Relaxed structures from a DFT study of Hg on Mg's site in MgO (Fm-3m)

They can include metastable forms and reference structures, such as a clean host or a free molecule. Learned potentials proposed many of the starting structures, and made any amorphous part.

A periodic cell (HgMg79O80, charge +2, net moment 2 μB), relaxed in r2SCAN:
160
Lattice="4.2038 8.4076 -8.4076 8.4076 8.4076 4.2038 8.4076 -8.4076 4.2038" pbc="T T T"
Mg 4.213 6.301 -6.306
O 6.304 6.306 -6.305
Mg 8.396 6.301 -6.303
Mg 6.304 8.408 -6.305
Mg 8.396 10.514 -6.303
O 8.407 2.098 -4.208
Mg 10.512 2.106 -4.214
O 12.604 2.1 -4.198
Mg 4.215 4.193 -4.201
O 6.31 4.201 -4.2
Mg 8.408 4.215 -4.215
O 10.508 4.204 -4.203
Mg 12.609 4.193 -4.191
O 4.208 6.31 -4.201
Mg 6.316 6.3 -4.203
O 8.413 6.308 -4.208
Mg 10.504 6.302 -4.192
O 12.609 6.31 -4.197
O 6.319 8.408 -4.204
Mg 8.4 8.408 -4.193
O 10.515 8.408 -4.199
O 8.413 10.508 -4.208
Mg 10.504 10.514 -4.192
O 12.609 10.505 -4.197
O 10.508 12.612 -4.203
Mg 12.609 12.622 -4.191
O 12.604 14.715 -4.198
Mg 12.607 8.408 -4.125
O 8.407 0 -2.161
Mg 10.562 0 -2.155
Mg 8.407 2.158 -2.156
O 12.612 0 -2.093
O 2.098 2.1 -2.099
Mg 4.191 2.106 -2.105
O 6.319 2.089 -2.087
O 10.494 2.089 -2.086
Mg 12.62 2.107 -2.103
O 14.712 2.102 -2.101
O 4.203 4.204 -2.101
Mg 6.302 4.216 -2.106
O 8.408 4.21 -2.097
Mg 10.513 4.216 -2.103
O 12.608 4.201 -2.096
Mg 14.712 4.204 -2.101
O 6.307 6.308 -2.103
Mg 8.408 6.317 -2.105
O 10.51 6.307 -2.098
Mg 12.61 6.3 -2.09
O 14.712 6.306 -2.101
Mg 6.316 8.408 -2.095
O 8.409 8.408 -2.103
Mg 10.502 8.408 -2.089
O 12.611 8.408 -2.087
Mg 14.712 8.408 -2.101
Mg 8.408 10.498 -2.105
O 10.51 10.508 -2.098
Mg 12.61 10.515 -2.09
O 14.712 10.509 -2.101
Mg 10.513 12.599 -2.103
O 12.608 12.614 -2.096
Mg 14.712 12.612 -2.101
Mg 16.817 8.408 -0.077
Mg 6.25 -2.158 0
O 8.406 -2.163 0.001
Mg 10.563 -2.158 0.002
O 2.086 0 0.002
Mg 4.125 0 -0.001
O 6.244 0 0
Hg 8.406 0 0.001
O 10.568 0 0.002
Mg 12.688 0 0.003
Mg 2.09 2.108 0.001
O 4.197 2.098 0
O 12.615 2.098 0.003
Mg 14.723 2.108 0.001
Mg 6.25 2.158 0
O 8.406 2.164 0.001
Mg 10.563 2.158 0.002
Mg 4.19 4.215 -0.001
O 6.309 4.21 -0.001
O 10.504 4.21 0.003
Mg 12.622 4.215 0.003
O 14.717 4.206 0.004
Mg 16.816 4.193 -0.011
Mg 8.406 4.284 0.001
Mg 6.3 6.317 -0.001
O 8.406 6.32 0.001
Mg 10.512 6.317 0.003
O 12.615 6.308 0.007
Mg 14.71 6.301 -0.009
O 16.815 6.31 -0.004
Mg 18.92 6.302 -0.01
Mg 8.406 8.408 0.001
O 10.51 8.408 0.004
Mg 12.601 8.408 -0.005
O 14.72 8.408 -0.001
O 18.909 8.408 -0.003
Mg 10.512 10.498 0.003
O 12.615 10.508 0.007
Mg 14.71 10.514 -0.009
Mg 16.815 6.25 2.048
Mg 14.658 8.408 2.049
Mg 6.3 -4.216 2.105
O 8.405 -4.21 2.099
Mg 10.511 -4.216 2.108
O 6.318 -2.089 2.088
O 10.494 -2.089 2.089
Mg 12.621 -2.106 2.107
O 4.2 0 2.095
O 12.614 0 2.097
O 6.318 2.089 2.088
O 10.494 2.089 2.089
Mg 12.621 2.106 2.107
O 14.715 2.1 2.101
O 4.205 4.201 2.098
Mg 6.3 4.216 2.105
O 8.405 4.21 2.099
Mg 10.511 4.216 2.108
O 12.61 4.204 2.103
Mg 14.71 4.192 2.098
O 16.816 4.198 2.107
O 6.302 6.307 2.1
Mg 8.404 6.317 2.107
O 10.505 6.308 2.105
Mg 12.599 6.302 2.099
O 14.727 6.318 2.117
O 18.902 6.318 2.117
O 8.403 8.408 2.105
Mg 10.497 8.408 2.097
O 12.606 8.408 2.109
Mg 8.406 -2.158 2.158
Mg 6.25 0 2.157
O 8.406 0 2.164
Mg 10.562 0 2.157
Mg 8.406 2.158 2.158
O 10.503 -4.201 4.202
Mg 10.51 -2.107 4.215
O 12.605 -2.1 4.198
O 10.5 0 4.207
Mg 12.62 0 4.211
O 14.71 0 4.202
Mg 10.51 2.107 4.215
O 12.605 2.1 4.198
Mg 14.708 2.09 4.203
O 16.814 2.088 4.205
Mg 16.814 4.123 4.205
O 10.503 4.201 4.202
Mg 12.598 4.193 4.203
O 14.717 4.198 4.203
O 18.911 4.198 4.207
Mg 10.497 6.3 4.205
O 12.605 6.31 4.203
Mg 8.413 8.408 4.195
Mg 12.61 -2.107 6.295
O 12.609 0 6.292
Mg 14.718 0 6.295
Mg 12.61 2.108 6.295
O 14.71 2.1 6.304
Mg 16.812 2.09 6.311
O 12.613 4.206 6.301

A periodic cell (HgMg79O80, charge +1, net moment 1 μB), relaxed in r2SCAN:
160
Lattice="4.2038 8.4076 -8.4076 8.4076 8.4076 4.2038 8.4076 -8.4076 4.2038" pbc="T T T"
Mg 4.208 6.307 -6.307
O 6.305 6.309 -6.305
Mg 8.402 6.307 -6.303
Mg 6.305 8.408 -6.305
Mg 8.402 10.508 -6.303
O 8.409 2.117 -4.231
Mg 10.512 2.105 -4.22
O 12.609 2.102 -4.202
O 2.1 4.201 -4.201
Mg 4.212 4.198 -4.201
O 6.307 4.205 -4.203
Mg 8.408 4.211 -4.215
O 10.509 4.204 -4.203
Mg 12.609 4.196 -4.191
O 4.209 6.308 -4.2
Mg 6.312 6.301 -4.202
O 8.409 6.306 -4.205
Mg 10.506 6.303 -4.187
O 12.609 6.29 -4.176
O 6.314 8.408 -4.202
Mg 8.402 8.408 -4.192
O 10.493 8.408 -4.176
O 8.409 10.509 -4.205
Mg 10.506 10.512 -4.187
O 12.609 10.525 -4.176
O 10.509 12.611 -4.203
Mg 12.609 12.619 -4.191
O 12.609 14.714 -4.202
Mg 12.607 8.408 -4.131
O 8.408 0 -2.284
Mg 10.526 0 -2.163
Mg 8.408 2.119 -2.165
O 12.611 0 -2.1
O 2.1 2.102 -2.101
Mg 4.198 2.102 -2.107
O 6.315 2.093 -2.096
O 10.499 2.092 -2.094
Mg 12.615 2.101 -2.103
O 14.713 2.099 -2.101
O 4.203 4.204 -2.101
Mg 6.306 4.209 -2.106
O 8.407 4.204 -2.102
Mg 10.509 4.207 -2.103
O 12.608 4.194 -2.093
Mg 14.713 4.2 -2.101
O 6.306 6.306 -2.102
Mg 8.407 6.311 -2.104
O 10.506 6.303 -2.094
Mg 12.609 6.296 -2.091
O 14.713 6.299 -2.101
Mg 6.311 8.408 -2.094
O 8.403 8.408 -2.097
Mg 10.5 8.408 -2.09
O 12.606 8.408 -2.088
Mg 14.713 8.408 -2.101
Mg 8.407 10.504 -2.104
O 10.506 10.513 -2.094
Mg 12.609 10.519 -2.091
O 14.713 10.516 -2.101
Mg 10.509 12.608 -2.103
O 12.608 12.621 -2.093
Mg 14.713 12.616 -2.101
Mg 16.818 8.408 -0.072
O 8.407 -2.179 0
Mg 6.263 -2.142 -0.001
Mg 10.551 -2.142 0.002
O 2.093 0 -0.001
Mg 4.145 0 -0.003
O 6.225 0 -0.001
Hg 8.407 0 0
O 10.589 0 0.002
Mg 12.669 0 0.004
Mg 2.094 2.107 0
O 4.198 2.099 -0.002
Mg 6.263 2.143 -0.001
Mg 10.551 2.143 0.002
O 12.616 2.099 0.003
Mg 14.72 2.107 0.001
O 8.407 2.179 0.001
Mg 4.195 4.209 -0.002
O 6.307 4.207 -0.002
O 10.507 4.207 0.003
Mg 12.619 4.209 0.003
O 14.715 4.203 0.001
Mg 16.816 4.196 -0.011
Mg 8.407 4.262 0
Mg 6.301 6.312 -0.001
O 8.407 6.313 0
Mg 10.512 6.312 0.002
O 12.613 6.303 0.004
Mg 14.713 6.302 -0.015
O 16.817 6.29 -0.027
Mg 18.919 6.303 -0.016
Mg 8.407 8.408 0
O 10.509 8.408 0.002
Mg 12.605 8.408 -0.008
O 14.701 8.408 -0.024
O 18.932 8.408 -0.026
Mg 10.512 10.504 0.002
O 12.613 10.512 0.004
Mg 14.713 10.513 -0.015
Mg 16.815 6.289 2.039
Mg 14.696 8.408 2.04
O 4.206 -4.194 2.094
Mg 6.305 -4.207 2.104
O 8.407 -4.204 2.103
Mg 10.508 -4.209 2.107
O 6.315 -2.091 2.095
O 10.499 -2.093 2.097
Mg 12.616 -2.102 2.108
O 4.202 0 2.101
O 12.612 0 2.104
O 6.315 2.092 2.095
O 10.499 2.093 2.097
Mg 12.616 2.102 2.108
O 14.714 2.102 2.102
O 4.206 4.194 2.094
Mg 6.305 4.207 2.104
O 8.407 4.204 2.103
Mg 10.508 4.209 2.107
O 12.611 4.204 2.102
Mg 14.713 4.198 2.098
O 16.815 4.203 2.102
O 6.308 6.303 2.094
Mg 8.407 6.311 2.105
O 10.507 6.306 2.103
Mg 12.605 6.305 2.097
O 14.723 6.315 2.108
O 18.907 6.316 2.109
O 8.411 8.408 2.098
Mg 10.503 8.408 2.095
O 12.609 8.408 2.101
Mg 8.406 -2.119 2.166
Mg 6.288 0 2.164
Mg 10.525 0 2.165
Mg 8.406 2.119 2.166
O 8.406 0 2.285
O 10.507 -4.205 4.203
Mg 10.509 -2.106 4.219
O 12.609 -2.104 4.201
O 10.52 0 4.229
Mg 12.617 0 4.213
O 14.712 0 4.203
Mg 10.509 2.106 4.219
O 12.609 2.104 4.201
Mg 14.709 2.096 4.203
O 16.815 2.095 4.204
Mg 16.815 4.145 4.204
O 10.507 4.205 4.203
Mg 12.602 4.198 4.202
O 14.714 4.201 4.202
Mg 10.502 6.301 4.203
O 12.605 6.308 4.201
Mg 8.412 8.408 4.193
Mg 12.612 -2.111 6.296
O 12.616 0 6.293
Mg 14.721 0 6.295
Mg 12.612 2.111 6.296
O 14.715 2.105 6.298
Mg 16.815 2.096 6.309

A periodic cell (HgMg79O80), relaxed in r2SCAN:
160
Lattice="4.2038 8.4076 -8.4076 8.4076 8.4076 4.2038 8.4076 -8.4076 4.2038" pbc="T T T"
Mg 4.208 6.306 -6.302
O 6.305 6.304 -6.305
Mg 6.305 8.408 -6.305
O 8.389 8.408 -6.295
O 8.409 2.116 -4.222
Mg 10.509 2.102 -4.208
O 12.61 2.101 -4.199
Mg 4.21 4.198 -4.201
O 6.308 4.2 -4.203
Mg 8.409 4.21 -4.211
O 10.509 4.204 -4.203
Mg 12.609 4.198 -4.196
O 4.222 6.292 -4.201
Mg 6.311 6.299 -4.203
O 8.408 6.307 -4.208
Mg 10.509 6.306 -4.198
O 12.609 6.292 -4.185
O 6.313 8.408 -4.2
Mg 8.402 8.408 -4.201
O 10.493 8.408 -4.186
O 8.408 10.508 -4.208
Mg 10.509 10.509 -4.198
O 12.609 10.523 -4.185
O 10.509 12.611 -4.203
Mg 12.609 12.617 -4.196
O 12.61 14.715 -4.199
Mg 12.608 8.408 -4.148
O 8.408 0 -2.272
Mg 10.533 0 -2.123
O 12.629 0 -2.112
O 2.099 2.099 -2.102
Mg 4.198 2.102 -2.101
O 6.31 2.098 -2.098
Mg 8.408 2.126 -2.125
O 10.505 2.098 -2.097
Mg 12.616 2.102 -2.098
O 14.713 2.104 -2.101
O 4.203 4.204 -2.101
Mg 6.306 4.21 -2.101
O 8.408 4.223 -2.115
Mg 10.509 4.21 -2.1
O 12.61 4.2 -2.098
Mg 14.713 4.204 -2.101
O 6.308 6.308 -2.101
Mg 8.407 6.311 -2.108
O 10.509 6.308 -2.099
Mg 12.611 6.299 -2.095
O 14.713 6.304 -2.101
Mg 6.309 8.408 -2.094
O 8.404 8.408 -2.099
Mg 10.502 8.408 -2.097
O 12.607 8.408 -2.094
Mg 14.713 8.408 -2.101
Mg 8.407 10.504 -2.108
O 10.509 10.507 -2.099
Mg 12.611 10.517 -2.095
O 14.713 10.512 -2.101
Mg 10.509 12.606 -2.1
O 12.61 12.615 -2.098
Mg 14.713 12.611 -2.101
Mg 16.818 8.408 -0.054
O 8.407 -2.274 0.001
Mg 6.282 -2.126 0
Mg 10.532 -2.126 0.001
Mg 0.004 0 -0.002
O 2.093 0 -0.003
Mg 4.148 0 -0.003
O 6.134 0 -0.001
Hg 8.407 0 0
O 10.68 0 0.002
Mg 12.666 0 0.004
Mg 2.095 2.109 0
O 4.185 2.116 -0.002
Mg 6.282 2.126 0
Mg 10.532 2.126 0.001
O 12.629 2.116 0.003
Mg 14.719 2.109 0.001
O 8.407 2.274 0.001
Mg 4.196 4.21 -0.001
O 6.291 4.223 0
O 10.523 4.223 0.001
Mg 12.618 4.21 0.002
O 14.716 4.207 0.001
Mg 16.817 4.198 -0.007
Mg 8.407 4.261 0
Mg 6.299 6.311 0
O 8.407 6.318 0
Mg 10.515 6.311 0.001
O 12.615 6.307 0.002
Mg 14.716 6.306 -0.005
O 16.817 6.292 -0.018
Mg 18.917 6.306 -0.005
Mg 8.407 8.408 0
O 10.507 8.408 -0.003
Mg 12.608 8.408 -0.005
O 14.702 8.408 -0.017
O 18.932 8.408 -0.017
Mg 10.515 10.504 0.001
O 12.615 10.508 0.002
Mg 14.716 10.509 -0.005
O 10.523 12.592 0.001
O 4.203 -4.2 2.099
Mg 6.305 -4.21 2.101
O 8.406 -4.223 2.116
Mg 10.508 -4.21 2.102
Mg 4.198 -2.102 2.099
O 6.309 -2.098 2.098
Mg 8.406 -2.126 2.126
O 10.504 -2.098 2.099
Mg 12.616 -2.102 2.102
Mg 6.281 0 2.124
Mg 10.531 0 2.126
O 12.628 0 2.118
Mg 4.198 2.102 2.099
O 6.309 2.098 2.098
Mg 8.406 2.126 2.126
O 10.504 2.098 2.099
Mg 12.616 2.102 2.102
O 14.715 2.099 2.103
O 4.203 4.2 2.099
Mg 6.305 4.21 2.101
O 8.406 4.223 2.116
Mg 10.508 4.21 2.102
O 12.611 4.204 2.102
Mg 14.714 4.198 2.103
O 16.815 4.185 2.088
O 6.305 6.308 2.1
Mg 8.407 6.311 2.109
O 10.506 6.308 2.102
Mg 12.606 6.306 2.102
O 14.718 6.309 2.106
Mg 16.815 6.282 2.079
O 18.913 6.309 2.107
O 8.41 8.408 2.1
Mg 10.505 8.408 2.095
O 12.594 8.408 2.087
Mg 14.691 8.408 2.079
O 8.406 0 2.273
O 10.506 -4.2 4.204
Mg 10.506 -2.102 4.21
O 12.606 -2.1 4.203
O 10.519 0 4.222
Mg 12.614 0 4.209
O 14.715 0 4.208
Mg 10.506 2.102 4.21
O 12.606 2.101 4.203
Mg 14.706 2.096 4.204
O 16.815 2.09 4.204
Mg 16.815 4.147 4.204
O 10.506 4.2 4.204
Mg 12.603 4.198 4.202
O 14.699 4.185 4.203
Mg 10.503 6.299 4.204
O 12.592 6.292 4.202
Mg 12.611 -2.109 6.3
O 12.615 0 6.298
Mg 14.72 0 6.302
Mg 12.611 2.109 6.3
O 14.713 2.099 6.303
Mg 16.814 2.096 6.312
